Relaxed structures: P-6c2 BaTiSi3O9(0001) on I4/mmm Ba2ZnN2(110)

4 cells of BaTiSi3O9(0001) on 4 of Ba2ZnN2(110), with [10-10] along [1-10]; the film is strained by +2.1% and −2.6% in the plane and +0.3% along its normal. The learned potential PET-MAD placed the film on the substrate, for up to three pairs of terminations. DFT then relaxed up to 6 Å on each side of the interface, with the rest of the substrate held and the rest of the film rigid, and the same atoms of each slab alone.

The interface (80 Ba, 64 N, 144 O, 48 Si, 16 Ti and 32 Zn atoms), relaxed in r2SCAN+rVV10:
384
Lattice="-11.726 0 0 0 -12.9142 0 0 0 56" pbc="T T F"
Ba -5.863 -10.822 7.031
Ba 0 -10.822 7.031
Ba -8.793 -8.548 7.031
Ba -2.93 -8.548 7.031
Ba -8.794 -4.365 7.031
Ba -2.931 -4.365 7.031
Ba -11.725 -2.091 7.031
Ba -5.862 -2.091 7.031
Zn -5.873 -6.461 7.058
Zn -0.01 -6.461 7.058
Zn -8.805 -0.004 7.058
Zn -2.941 -0.004 7.058
N -8.799 -11.103 7.171
N -2.936 -11.103 7.171
N -5.887 -8.277 7.174
N -0.024 -8.277 7.174
N -5.868 -4.646 7.171
N -0.005 -4.646 7.171
N -8.818 -1.82 7.174
N -2.955 -1.82 7.174
N -5.869 -11.095 9.848
N -0.006 -11.095 9.848
N -8.805 -8.276 9.848
N -2.942 -8.276 9.848
N -8.801 -4.638 9.848
N -2.938 -4.638 9.848
N -5.874 -1.819 9.848
N -0.011 -1.819 9.848
Ba -8.796 -10.912 9.943
Ba -2.933 -10.912 9.943
Ba -5.866 -8.456 9.945
Ba -0.003 -8.456 9.945
Zn -8.8 -6.457 9.854
Zn -2.937 -6.457 9.854
Ba -5.864 -4.455 9.943
Ba -0.002 -4.455 9.943
Ba -8.797 -1.998 9.945
Ba -2.934 -1.998 9.945
Zn -5.868 0 9.854
Zn -0.005 0 9.854
N -8.794 -11.09 12.861
N -2.931 -11.09 12.861
Ba -5.863 -10.908 12.861
Ba 0 -10.908 12.861
Ba -8.794 -8.463 12.861
Ba -2.931 -8.463 12.861
N -5.863 -8.281 12.861
N 0 -8.281 12.861
Zn -5.863 -6.457 12.861
Zn 0 -6.457 12.861
N -5.863 -4.633 12.861
N 0 -4.633 12.861
Ba -8.794 -4.451 12.861
Ba -2.931 -4.451 12.861
Ba -5.863 -2.006 12.861
Ba 0 -2.006 12.861
N -8.794 -1.824 12.861
N -2.931 -1.824 12.861
Zn -8.794 0 12.861
Zn -2.931 0 12.861
N -5.863 -11.09 15.793
N 0 -11.09 15.793
Ba -8.794 -10.908 15.793
Ba -2.931 -10.908 15.793
Ba -5.863 -8.463 15.793
Ba 0 -8.463 15.793
N -8.794 -8.281 15.793
N -2.931 -8.281 15.793
Zn -8.794 -6.457 15.793
Zn -2.931 -6.457 15.793
N -8.794 -4.633 15.793
N -2.931 -4.633 15.793
Ba -5.863 -4.451 15.793
Ba 0 -4.451 15.793
Ba -8.794 -2.006 15.793
Ba -2.931 -2.006 15.793
N -5.863 -1.824 15.793
N 0 -1.824 15.793
Zn -5.863 0 15.793
Zn 0 0 15.793
N -8.794 -11.09 18.724
N -2.931 -11.09 18.724
Ba -5.863 -10.908 18.724
Ba 0 -10.908 18.724
Ba -8.794 -8.463 18.724
Ba -2.931 -8.463 18.724
N -5.863 -8.281 18.724
N 0 -8.281 18.724
Zn -5.863 -6.457 18.724
Zn 0 -6.457 18.724
N -5.863 -4.633 18.724
N 0 -4.633 18.724
Ba -8.794 -4.451 18.724
Ba -2.931 -4.451 18.724
Ba -5.863 -2.006 18.724
Ba 0 -2.006 18.724
N -8.794 -1.824 18.724
N -2.931 -1.824 18.724
Zn -8.794 0 18.724
Zn -2.931 0 18.724
N -5.863 -11.09 21.656
N 0 -11.09 21.656
Ba -8.794 -10.908 21.656
Ba -2.931 -10.908 21.656
Ba -5.863 -8.463 21.656
Ba 0 -8.463 21.656
N -8.794 -8.281 21.656
N -2.931 -8.281 21.656
Zn -8.794 -6.457 21.656
Zn -2.931 -6.457 21.656
N -8.794 -4.633 21.656
N -2.931 -4.633 21.656
Ba -5.863 -4.451 21.656
Ba 0 -4.451 21.656
Ba -8.794 -2.006 21.656
Ba -2.931 -2.006 21.656
N -5.863 -1.824 21.656
N 0 -1.824 21.656
Zn -5.863 0 21.656
Zn 0 0 21.656
Ba -5.796 -10.811 24.353
N -0.115 -8.127 24.369
Zn -8.692 -0.011 24.365
N -8.423 -11.14 24.471
Zn -11.718 -6.332 24.451
N -5.725 -4.565 24.485
Ba -2.899 -4.516 24.506
Ba -5.85 -2.029 24.484
N -8.768 -1.815 24.505
Ba -0.145 -10.848 24.647
N -5.92 -8.235 24.625
Zn -5.862 -6.411 24.58
Ba -8.754 -4.45 24.607
Ba -11.628 -1.899 24.593
Ba -8.988 -8.565 24.657
Ba -2.924 -8.297 24.697
N -11.718 -4.524 24.786
N -2.925 -1.799 24.756
Zn -2.965 -12.893 24.881
N -3.025 -11.056 24.95
N -11.056 -11.971 26.721
N -2.936 -6.112 26.679
N -8.058 -4.845 27.092
N -8.996 -8.319 27.348
Ba -8.467 -12.379 27.351
Ba -6.503 -8.918 27.423
Zn -8.659 -6.529 27.388
Ba -0.376 -5.917 27.449
Ba -5.618 -4.608 27.363
Ba -2.375 -2.708 27.599
Ba -3.423 -11.106 27.909
Zn -11.679 -0.274 27.85
Zn -3.438 -7.253 27.976
Ba -9.406 -3.041 28.262
Ba -10.834 -9.788 28.534
N -6.087 -11.622 28.738
N -0.312 -1.8 28.823
N -4.124 -8.637 28.939
N -4.452 -2.042 28.887
Zn -5.622 -0.551 28.9
O -7.541 -1.411 29.236
O -10.368 -5.053 29.337
O -1.593 -4.438 29.331
O -1.555 -10.768 29.415
O -9.598 -11.869 29.453
O -6.884 -6.452 29.9
O -7.051 -9.427 30.118
O -1.59 -6.888 30.201
Si -6.221 -10.953 30.294
O -5.064 -4.355 30.257
O -10.603 -7.475 30.443
O -7.583 -3.725 30.39
Si -4.554 -2.718 30.428
Si -0.473 -1.473 30.462
Si -4.193 -8.889 30.59
Si -10.246 -5.835 30.676
Si -1.553 -5.237 30.666
Si -6.542 -4.983 30.674
Si -7.322 -2.081 30.686
O -1.56 -0.238 30.731
Si -1.297 -11.531 30.784
O -4.716 -10.455 30.832
Si -6.883 -7.918 30.809
Si -10.193 -12.255 30.864
O -10.745 -0.867 31.052
O -11.454 -11.233 31.157
Si -0.371 -7.403 31.154
O -5.796 -1.979 31.244
O -5.359 -7.941 31.354
O -0.046 -5.697 31.523
O -6.663 -11.923 31.564
O -0.739 -2.64 31.599
O -3.408 -2.472 31.57
O -3.051 -8.583 31.705
O -9.221 -5.407 31.803
O -7.998 -7.796 31.943
O -8.194 -1.483 31.894
O -2.187 -11.087 32.045
O -2.407 -4.879 31.954
O -9.244 -11.81 32.067
O -0.493 -8.569 32.169
O -6.493 -5.367 32.213
Ba -4.125 -12.768 32.749
Ti -7.883 -12.719 32.935
Ti -2.16 -3.079 32.897
Ba -9.913 -9.557 33.146
Ti -2.129 -9.492 33.055
Ti -8.002 -6.211 33.106
Ba -10.095 -2.925 33.063
Ba -4.146 -6.337 33.197
O -2.099 -1.478 34.048
O -7.94 -11.163 34.099
O -3.546 -10.274 34.091
O -0.659 -10.165 34.13
O -9.402 -7.075 34.109
O -3.535 -3.81 34.097
O -0.727 -3.775 34.069
O -9.336 -0.609 34.143
O -6.494 -0.517 34.071
O -2.211 -7.915 34.163
O -6.588 -6.932 34.151
O -8.135 -4.659 34.177
O -1.641 -12.249 35.46
O -10.752 -11.639 35.459
Si -0.566 -11.034 35.459
O -5.671 -10.926 35.456
Si -7.295 -10.638 35.459
Si -4.333 -9.955 35.459
O -7.504 -9.02 35.46
O -4.889 -8.411 35.459
Si -6.429 -7.806 35.459
O -11.534 -7.697 35.456
Si -1.432 -7.409 35.459
Si -10.196 -6.727 35.459
O -1.641 -5.792 35.46
O -10.752 -5.182 35.459
Si -0.566 -4.577 35.459
O -5.671 -4.469 35.456
Si -7.295 -4.181 35.459
Si -4.333 -3.498 35.459
O -7.504 -2.563 35.46
O -4.889 -1.954 35.459
Si -6.429 -1.349 35.459
O -11.534 -1.24 35.456
Si -1.432 -0.952 35.459
Si -10.196 -0.27 35.459
O -8.035 -11.131 36.801
O -3.512 -10.309 36.798
O -0.685 -10.184 36.812
O -2.172 -7.902 36.801
O -9.375 -7.081 36.798
O -6.548 -6.956 36.812
O -8.035 -4.674 36.801
O -3.512 -3.853 36.798
O -0.685 -3.727 36.812
O -2.172 -1.445 36.801
O -9.375 -0.624 36.798
O -6.548 -0.499 36.812
Ti -7.986 -12.709 37.912
Ba -4.114 -12.708 37.913
Ba -9.977 -9.48 37.913
Ti -2.123 -9.48 37.912
Ti -7.986 -6.252 37.912
Ba -4.114 -6.251 37.913
Ba -9.977 -3.022 37.913
Ti -2.123 -3.023 37.912
O -6.548 -12.007 39.014
O -9.377 -11.878 39.027
O -2.169 -11.055 39.024
O -0.685 -8.778 39.014
O -3.514 -8.65 39.027
O -8.032 -7.827 39.024
O -6.548 -5.55 39.014
O -9.377 -5.421 39.027
O -2.169 -4.598 39.024
O -0.685 -2.321 39.014
O -3.514 -2.193 39.027
O -8.032 -1.37 39.024
Si -10.197 -12.233 40.368
Si -1.429 -11.546 40.367
O -11.533 -11.256 40.366
Si -6.422 -11.156 40.366
O -4.885 -10.553 40.367
O -7.49 -9.936 40.368
Si -4.334 -9.004 40.368
Si -7.292 -8.317 40.367
O -5.67 -8.027 40.366
Si -0.559 -7.928 40.366
O -10.748 -7.324 40.367
O -1.627 -6.708 40.368
Si -10.197 -5.776 40.368
Si -1.429 -5.089 40.367
O -11.533 -4.798 40.366
Si -6.422 -4.699 40.366
O -4.885 -4.096 40.367
O -7.49 -3.479 40.368
Si -4.334 -2.547 40.368
Si -7.292 -1.86 40.367
O -5.67 -1.57 40.366
Si -0.559 -1.471 40.366
O -10.748 -0.867 40.367
O -1.627 -0.251 40.368
O -6.546 -12.008 41.718
O -9.378 -11.876 41.708
O -2.171 -11.055 41.709
O -0.683 -8.78 41.718
O -3.515 -8.648 41.708
O -8.034 -7.826 41.709
O -6.546 -5.551 41.718
O -9.378 -5.419 41.708
O -2.171 -4.598 41.709
O -0.683 -2.323 41.718
O -3.515 -2.19 41.708
O -8.034 -1.369 41.709
Ti -7.984 -12.707 42.821
Ba -4.114 -12.704 42.824
Ba -9.977 -9.476 42.824
Ti -2.12 -9.479 42.821
Ti -7.984 -6.25 42.821
Ba -4.114 -6.247 42.824
Ba -9.977 -3.019 42.824
Ti -2.12 -3.021 42.821
O -0.638 -10.167 43.818
O -0.638 -3.71 43.818
O -8.023 -11.116 43.924
O -8.023 -4.659 43.924
O -3.5 -10.331 43.991
O -2.273 -7.962 43.971
O -9.282 -7.086 43.992
O -6.493 -6.892 43.978
O -3.5 -3.874 43.991
O -2.273 -1.505 43.971
O -9.282 -0.629 43.992
O -6.493 -0.435 43.978
O -11.559 -7.727 45.029
O -11.559 -1.27 45.029
O -1.63 -12.236 45.05
O -1.63 -5.778 45.05
O -10.766 -11.655 45.205
Si -0.581 -11.009 45.179
Si -7.282 -10.587 45.246
O -7.462 -8.977 45.205
Si -1.429 -7.382 45.201
Si -10.27 -6.751 45.21
O -10.766 -5.198 45.205
Si -0.581 -4.552 45.179
Si -7.282 -4.13 45.246
O -7.462 -2.52 45.205
Si -1.429 -0.925 45.201
Si -10.27 -0.294 45.21
O -5.676 -10.911 45.325
Si -6.356 -7.805 45.282
O -5.676 -4.454 45.325
Si -6.356 -1.348 45.282
Si -4.282 -9.993 45.364
O -4.834 -8.418 45.355
Si -4.282 -3.536 45.364
O -4.834 -1.961 45.355
O -0.736 -10.163 46.5
O -0.736 -3.706 46.5
O -8.058 -11.026 46.606
O -8.058 -4.569 46.606
O -3.503 -10.375 46.713
O -1.984 -7.699 46.671
O -9.646 -7.133 46.671
O -6.529 -7.043 46.714
O -3.503 -3.918 46.713
O -1.984 -1.242 46.671
O -9.646 -0.676 46.671
O -6.529 -0.586 46.714
Ti -8.124 -12.717 47.376
Ti -8.124 -6.26 47.376
Ba -4.088 -12.869 47.652
Ba -4.088 -6.412 47.652
Ti -2.203 -9.225 47.834
Ti -2.203 -2.768 47.834
Ba -10.483 -9.623 47.904
Ba -10.483 -3.166 47.904
O -3.47 -8.437 48.742
O -3.47 -1.98 48.742
O -8.278 -12.568 49.01
O -0.877 -9.439 48.979
O -8.278 -6.111 49.01
O -0.877 -2.982 48.979

The strained slab of P-6c2 BaTiSi3O9(0001) alone (16 Ba, 144 O, 48 Si and 16 Ti atoms), relaxed in r2SCAN+rVV10:
224
Lattice="-11.726 0 0 0 -12.9142 0 0 0 33.6" pbc="T T F"
O -8.038 -2.183 6.84
O -7.035 -12.475 7.111
O -6.63 -6.91 7.08
O -1.008 -5.739 7.142
O -1.155 -2.828 7.131
O -9.438 -11.475 7.23
O -7.471 -9.659 7.181
O -8.237 -4.914 7.223
O -10.305 -6.649 7.266
O -2.904 -10.521 7.379
O -5.561 -4.302 7.355
Si -7.291 -1.113 7.644
Si -7.867 -11.19 7.653
Si -0.098 -6.954 7.703
Si -6.766 -5.42 7.714
O -11.139 -0.755 7.688
O -2 -0.22 7.735
O -0.22 -11.197 7.773
O -5.157 -8.718 7.923
Si -6.753 -8.36 7.901
Si -9.619 -5.303 7.932
Si -0.756 -4.238 7.866
O -10.823 -4.174 7.956
O -5.671 -1.612 8.019
Si -0.882 -1.409 7.972
Si -10.634 -12.147 8.109
Si -1.794 -11.509 8.066
Si -5.002 -3.03 8.16
Si -4.088 -9.875 8.408
O -0.413 -8.099 8.665
O -4.863 -11.06 9.077
O -3.775 -3.037 9.112
O -7.886 -0.984 9.204
O -7.79 -11.179 9.268
O -7.605 -7.959 9.257
O -6.58 -5.471 9.324
O -1.52 -4.485 9.262
O -3.178 -8.867 9.38
O -9.34 -5.56 9.487
O -0.91 -1.936 9.499
O -10.162 -12.131 9.656
O -1.986 -11.301 9.666
Ba -9.821 -9.498 10.284
Ba -4.023 -6.46 10.343
Ba -9.855 -2.887 10.315
Ba -4.254 -0.055 10.363
Ti -8.235 -12.599 10.46
Ti -7.887 -6.345 10.511
Ti -2.029 -3.116 10.55
Ti -2.146 -9.705 10.674
O -0.552 -10.139 11.619
O -2.118 -7.967 11.599
O -9.286 -7.146 11.627
O -6.429 -6.984 11.582
O -7.953 -4.743 11.59
O -3.455 -3.927 11.602
O -0.617 -3.734 11.594
O -9.358 -0.728 11.628
O -6.595 -0.509 11.586
O -8.124 -11.161 11.704
O -3.465 -10.442 11.663
O -2.195 -1.557 11.661
O -1.606 -12.279 12.947
O -10.717 -11.669 12.946
Si -0.53 -11.064 12.947
O -5.636 -10.956 12.943
Si -7.26 -10.668 12.946
Si -4.298 -9.985 12.946
O -7.469 -9.05 12.947
O -4.854 -8.441 12.946
Si -6.394 -7.835 12.947
O -11.499 -7.727 12.943
Si -1.397 -7.439 12.946
Si -10.161 -6.757 12.946
O -1.606 -5.822 12.947
O -10.717 -5.212 12.946
Si -0.53 -4.607 12.947
O -5.636 -4.499 12.943
Si -7.26 -4.211 12.946
Si -4.298 -3.528 12.946
O -7.469 -2.593 12.947
O -4.854 -1.984 12.946
Si -6.394 -1.378 12.947
O -11.499 -1.27 12.943
Si -1.397 -0.982 12.946
Si -10.161 -0.3 12.946
O -8 -11.161 14.288
O -3.477 -10.339 14.286
O -0.65 -10.214 14.299
O -2.137 -7.932 14.288
O -9.34 -7.111 14.286
O -6.513 -6.985 14.299
O -8 -4.704 14.288
O -3.477 -3.882 14.286
O -0.65 -3.757 14.299
O -2.137 -1.475 14.288
O -9.34 -0.654 14.286
O -6.513 -0.528 14.299
Ti -7.951 -12.739 15.4
Ba -4.079 -12.738 15.401
Ba -9.942 -9.509 15.401
Ti -2.088 -9.51 15.4
Ti -7.951 -6.282 15.4
Ba -4.079 -6.281 15.401
Ba -9.942 -3.052 15.401
Ti -2.088 -3.053 15.4
O -6.513 -12.037 16.502
O -9.342 -11.908 16.515
O -2.134 -11.085 16.512
O -0.65 -8.808 16.502
O -3.479 -8.68 16.515
O -7.997 -7.857 16.512
O -6.513 -5.58 16.502
O -9.342 -5.451 16.515
O -2.134 -4.628 16.512
O -0.65 -2.351 16.502
O -3.479 -2.223 16.515
O -7.997 -1.4 16.512
Si -10.162 -12.263 17.855
Si -1.394 -11.576 17.855
O -11.498 -11.286 17.853
Si -6.387 -11.186 17.854
O -4.85 -10.583 17.855
O -7.455 -9.966 17.855
Si -4.299 -9.034 17.855
Si -7.257 -8.347 17.855
O -5.635 -8.057 17.853
Si -0.524 -7.958 17.854
O -10.713 -7.354 17.855
O -1.592 -6.738 17.855
Si -10.162 -5.806 17.855
Si -1.394 -5.119 17.855
O -11.498 -4.828 17.853
Si -6.387 -4.729 17.854
O -4.85 -4.126 17.855
O -7.455 -3.509 17.855
Si -4.299 -2.577 17.855
Si -7.257 -1.89 17.855
O -5.635 -1.6 17.853
Si -0.524 -1.501 17.854
O -10.713 -0.897 17.855
O -1.592 -0.281 17.855
O -6.511 -12.038 19.205
O -9.343 -11.906 19.196
O -2.135 -11.085 19.196
O -0.648 -8.81 19.205
O -3.48 -8.677 19.196
O -7.998 -7.856 19.196
O -6.511 -5.581 19.205
O -9.343 -5.449 19.196
O -2.135 -4.628 19.196
O -0.648 -2.353 19.205
O -3.48 -2.22 19.196
O -7.998 -1.399 19.196
Ti -7.948 -12.737 20.308
Ba -4.079 -12.734 20.311
Ba -9.942 -9.506 20.311
Ti -2.085 -9.508 20.308
Ti -7.948 -6.28 20.308
Ba -4.079 -6.277 20.311
Ti -2.085 -3.051 20.308
Ba -9.942 -3.049 20.311
O -0.603 -10.197 21.305
O -0.603 -3.74 21.305
O -7.987 -11.146 21.412
O -7.987 -4.689 21.412
O -3.465 -10.361 21.478
O -2.238 -7.992 21.459
O -9.247 -7.116 21.479
O -6.457 -6.922 21.465
O -3.465 -3.904 21.478
O -2.238 -1.534 21.459
O -9.247 -0.659 21.479
O -6.457 -0.465 21.465
O -1.595 -12.265 22.538
O -11.524 -7.757 22.517
O -1.595 -5.808 22.538
O -11.524 -1.3 22.517
O -10.731 -11.685 22.692
Si -0.546 -11.039 22.666
Si -7.246 -10.617 22.734
O -7.427 -9.007 22.693
Si -1.393 -7.412 22.689
Si -10.235 -6.781 22.698
O -10.731 -5.228 22.692
Si -0.546 -4.582 22.666
Si -7.246 -4.16 22.734
O -7.427 -2.55 22.693
Si -1.393 -0.955 22.689
Si -10.235 -0.324 22.698
O -5.641 -10.941 22.812
O -4.799 -8.447 22.842
Si -6.321 -7.835 22.769
O -5.641 -4.484 22.812
O -4.799 -1.99 22.842
Si -6.321 -1.378 22.769
Si -4.247 -10.023 22.851
Si -4.247 -3.566 22.851
O -0.7 -10.193 23.987
O -0.7 -3.735 23.987
O -8.023 -11.056 24.093
O -8.023 -4.599 24.093
O -3.468 -10.405 24.2
O -1.949 -7.729 24.158
O -9.611 -7.163 24.158
O -6.494 -7.073 24.201
O -3.468 -3.948 24.2
O -1.949 -1.272 24.158
O -9.611 -0.706 24.158
O -6.494 -0.616 24.201
Ti -8.089 -12.747 24.864
Ti -8.089 -6.29 24.864
Ba -4.053 -12.899 25.139
Ba -4.053 -6.442 25.139
Ti -2.168 -9.255 25.322
Ti -2.168 -2.798 25.322
Ba -10.448 -9.652 25.392
Ba -10.448 -3.195 25.392
O -3.434 -8.467 26.23
O -3.434 -2.01 26.23
O -8.243 -12.598 26.497
O -0.842 -9.469 26.467
O -8.243 -6.141 26.497
O -0.842 -3.012 26.467
